Relaxed structures: PtPd5

One point defect at a time was put into PtPd5: Pd vacancy (site 3 of 3); H interstitial; N interstitial. The perfect cell has 36 atoms. Its lattice was held, and the atoms relaxed.

A neutral Pd vacancy (site 3 of 3) in PtPd5 (C2/m), 36-atom cell, relaxed in r2SCAN:
35
Lattice="0 8.2987 0 -7.1915 4.1494 0.0316 -0.7613 4.1494 9.0263" pbc="T T T"
Pd -2.398 4.144 0.031
Pd -4.798 5.521 0.031
Pd -2.393 6.928 0.032
Pd -2.401 9.673 0.015
Pd -4.8 8.327 0.077
Pd -7.161 9.665 0.087
Pd -4.814 11.058 0.069
Pd -0.789 1.387 2.243
Pt -0.758 4.163 2.259
Pd -3.187 5.536 2.286
Pd -0.728 6.872 2.26
Pd -5.584 6.963 2.28
Pt -3.218 8.312 2.27
Pd -3.248 11.022 2.269
Pt -5.584 12.408 2.28
Pd -1.583 2.779 4.497
Pd -1.576 5.523 4.514
Pd -3.981 6.928 4.531
Pd -6.367 8.327 4.483
Pd -1.578 8.293 4.498
Pd -4.006 9.665 4.474
Pd -6.353 11.058 4.492
Pd -3.979 12.446 4.531
Pd -6.37 13.82 4.529
Pt -2.369 4.149 6.778
Pd -2.369 6.915 6.778
Pt -4.769 8.307 6.773
Pd -7.158 9.693 6.777
Pd -2.369 9.689 6.778
Pd -4.768 11.061 6.781
Pt -7.16 12.456 6.814
Pd -4.771 13.842 6.81
Pd -7.161 15.211 6.805
Pd -7.95 8.297 9.056
Pd -7.948 11.077 9.056

A neutral Pd vacancy (site 3 of 3) in PtPd5 (C2/m), 36-atom cell, relaxed in PBEsol:
35
Lattice="0 8.2348 0 -7.132 4.1174 0.0296 -0.7528 4.1174 8.9564" pbc="T T T"
Pd -2.379 4.113 0.027
Pd -4.758 5.481 0.029
Pd -7.128 6.874 0.031
Pd -2.374 6.873 0.028
Pd -2.382 9.599 0.016
Pd -7.129 12.349 0.031
Pd -4.762 8.261 0.071
Pd -7.104 9.593 0.078
Pd -4.773 10.972 0.063
Pd -0.782 1.375 2.23
Pt -0.753 4.131 2.241
Pd -0.727 6.824 2.242
Pd -3.16 5.493 2.263
Pd -5.537 6.907 2.261
Pt -3.19 8.248 2.252
Pd -3.216 10.941 2.251
Pt -5.537 12.316 2.261
Pd -3.97 9.593 4.444
Pd -1.569 2.755 4.465
Pd -1.56 5.481 4.477
Pd -3.946 6.874 4.491
Pd -1.564 8.23 4.466
Pd -6.313 8.261 4.452
Pd -6.302 10.972 4.459
Pd -3.946 12.349 4.491
Pd -6.316 13.716 4.494
Pt -2.348 4.117 6.725
Pd -2.348 6.861 6.725
Pt -4.728 8.242 6.721
Pd -7.098 9.616 6.726
Pd -2.348 9.612 6.725
Pd -4.727 10.977 6.728
Pt -7.099 12.359 6.758
Pd -4.73 13.733 6.753
Pd -7.1 15.094 6.751

A neutral H interstitial in PtPd5 (C2/m), 36-atom cell, relaxed in r2SCAN:
37
Lattice="0 8.2987 0 -7.1915 4.1494 0.0316 -0.7613 4.1494 9.0263" pbc="T T T"
Pd -0.006 2.776 0.003
Pd -2.402 4.149 0.014
Pd -0.006 5.522 0.003
Pd -2.405 6.926 0.011
Pd -2.405 9.671 0.011
Pd -0.814 1.406 2.252
Pt -5.558 4.149 2.253
Pt -0.796 4.149 2.265
Pd -3.191 5.54 2.27
Pd -5.587 6.915 2.278
Pd -0.814 6.892 2.252
Pt -3.203 8.299 2.266
Pd -5.587 9.682 2.278
Pd -3.191 11.057 2.27
H -6.975 12.448 3.323
Pd -1.59 2.781 4.528
Pd -1.59 5.518 4.528
Pd -3.98 6.926 4.529
Pd -6.38 8.299 4.542
Pd -1.597 8.299 4.532
Pd -3.98 9.671 4.529
Pd -3.976 12.448 4.534
Pd -6.377 11.053 4.569
Pd -6.377 13.843 4.569
Pd -4.767 5.537 6.789
Pd -2.374 6.909 6.784
Pt -4.77 8.299 6.786
Pd -7.17 9.685 6.807
Pd -2.374 9.689 6.784
Pd -4.767 11.06 6.789
Pt -7.169 12.448 6.816
Pt -2.375 12.448 6.784
Pd -7.17 15.211 6.807
Pd -5.556 6.921 9.037
Pd -5.556 9.677 9.037
Pd -5.561 12.448 9.045
Pd -0.768 12.448 9.021

A neutral H interstitial in PtPd5 (C2/m), 36-atom cell, relaxed in PBEsol:
37
Lattice="0 8.2348 0 -7.132 4.1174 0.0296 -0.7528 4.1174 8.9564" pbc="T T T"
Pd -0.002 2.754 -0.001
Pd -2.379 4.117 0.011
Pd -0.002 5.481 -0.001
Pd -0.799 1.395 2.227
Pt -5.515 4.117 2.24
Pt -0.785 4.117 2.244
Pd -0.799 6.84 2.227
Pt -3.173 8.235 2.246
Pd -3.163 5.495 2.252
Pd -5.537 6.863 2.257
Pd -5.537 9.606 2.257
Pd -3.163 10.974 2.252
H -7.071 12.352 3.378
Pd -1.57 2.759 4.489
Pd -3.937 4.117 4.497
Pd -6.312 5.501 4.524
Pd -1.57 5.476 4.489
Pd -3.941 6.871 4.491
Pd -6.321 8.235 4.502
Pd -1.578 8.235 4.494
Pd -3.941 9.598 4.491
Pd -6.312 10.968 4.524
Pd -4.722 5.494 6.735
Pd -2.349 6.857 6.729
Pt -4.725 8.235 6.731
Pd -7.104 9.61 6.749
Pd -2.349 9.613 6.729
Pd -4.722 10.975 6.735
Pt -2.349 12.352 6.728
Pd -7.104 15.094 6.749
Pt -7.102 12.352 6.758
Pd -0.756 4.117 8.948
Pd -5.507 6.868 8.969
Pd -5.507 9.602 8.969
Pd -3.134 10.989 8.964
Pd -5.509 12.352 8.972
Pd -3.134 13.716 8.964

A neutral N interstitial in PtPd5 (C2/m), 36-atom cell, relaxed in r2SCAN:
37
Lattice="0 8.2987 0 -7.1915 4.1494 0.0316 -0.7613 4.1494 9.0263" pbc="T T T"
Pd -0.009 2.754 0.047
Pd -0.009 5.545 0.047
Pd -0.788 1.383 2.239
Pd -3.174 2.764 2.242
Pt -5.556 4.149 2.207
Pd -3.174 5.535 2.242
Pd -5.556 6.928 2.227
Pd -0.788 6.916 2.239
Pt -3.191 8.299 2.218
Pd -5.556 9.67 2.227
Pt -0.79 4.149 2.265
Pd -6.295 5.64 4.438
Pd -1.707 8.299 4.446
Pd -6.295 10.958 4.438
Pd -1.58 2.783 4.51
Pd -3.959 4.149 4.498
Pd -1.58 5.515 4.51
Pd -3.971 6.927 4.492
Pd -6.361 8.299 4.512
Pd -3.971 9.67 4.492
N -7.162 12.448 5.177
Pt -2.366 4.149 6.76
Pd -4.749 5.541 6.76
Pd -7.162 6.921 6.789
Pd -2.375 6.9 6.773
Pt -4.76 8.299 6.758
Pd -7.162 9.677 6.789
Pd -2.375 9.698 6.773
Pd -4.749 11.056 6.76
Pt -7.172 12.448 7.031
Pd -3.147 5.522 9.017
Pd -5.541 6.92 9.003
Pd -7.947 8.299 9.044
Pd -3.151 8.299 9.015
Pd -5.541 9.678 9.003
Pd -3.147 11.076 9.017
Pd -5.514 12.448 9.037

A neutral N interstitial in PtPd5 (C2/m), 36-atom cell, relaxed in PBEsol:
37
Lattice="0 8.2348 0 -7.132 4.1174 0.0296 -0.7528 4.1174 8.9564" pbc="T T T"
Pd -0.01 2.73 0.046
Pd -0.01 5.505 0.046
Pd -0.78 1.371 2.222
Pd -3.148 2.743 2.225
Pt -5.512 4.117 2.192
Pt -0.783 4.117 2.247
Pd -3.148 5.492 2.225
Pd -5.51 6.876 2.207
Pd -0.78 6.863 2.222
Pt -3.163 8.235 2.2
Pd -5.51 9.594 2.207
Pd -6.24 5.602 4.402
Pd -1.696 8.235 4.412
Pd -6.24 10.868 4.402
Pd -1.565 2.76 4.474
Pd -3.925 4.117 4.464
Pd -1.565 5.474 4.474
Pd -3.936 6.873 4.457
Pd -6.307 8.235 4.477
Pd -3.936 9.597 4.457
N -7.1 12.352 5.126
Pt -2.344 4.117 6.707
Pd -4.709 5.497 6.708
Pd -2.353 6.849 6.72
Pd -7.1 6.867 6.734
Pt -4.719 8.235 6.705
Pd -7.1 9.603 6.734
Pd -2.353 9.621 6.72
Pd -4.709 10.972 6.708
Pt -7.11 12.352 6.974
Pd -3.119 5.481 8.946
Pd -5.493 6.866 8.933
Pd -3.123 8.235 8.946
Pd -5.493 9.604 8.933
Pd -3.119 10.989 8.946
Pd -7.879 8.235 8.97
Pd -5.465 12.352 8.969
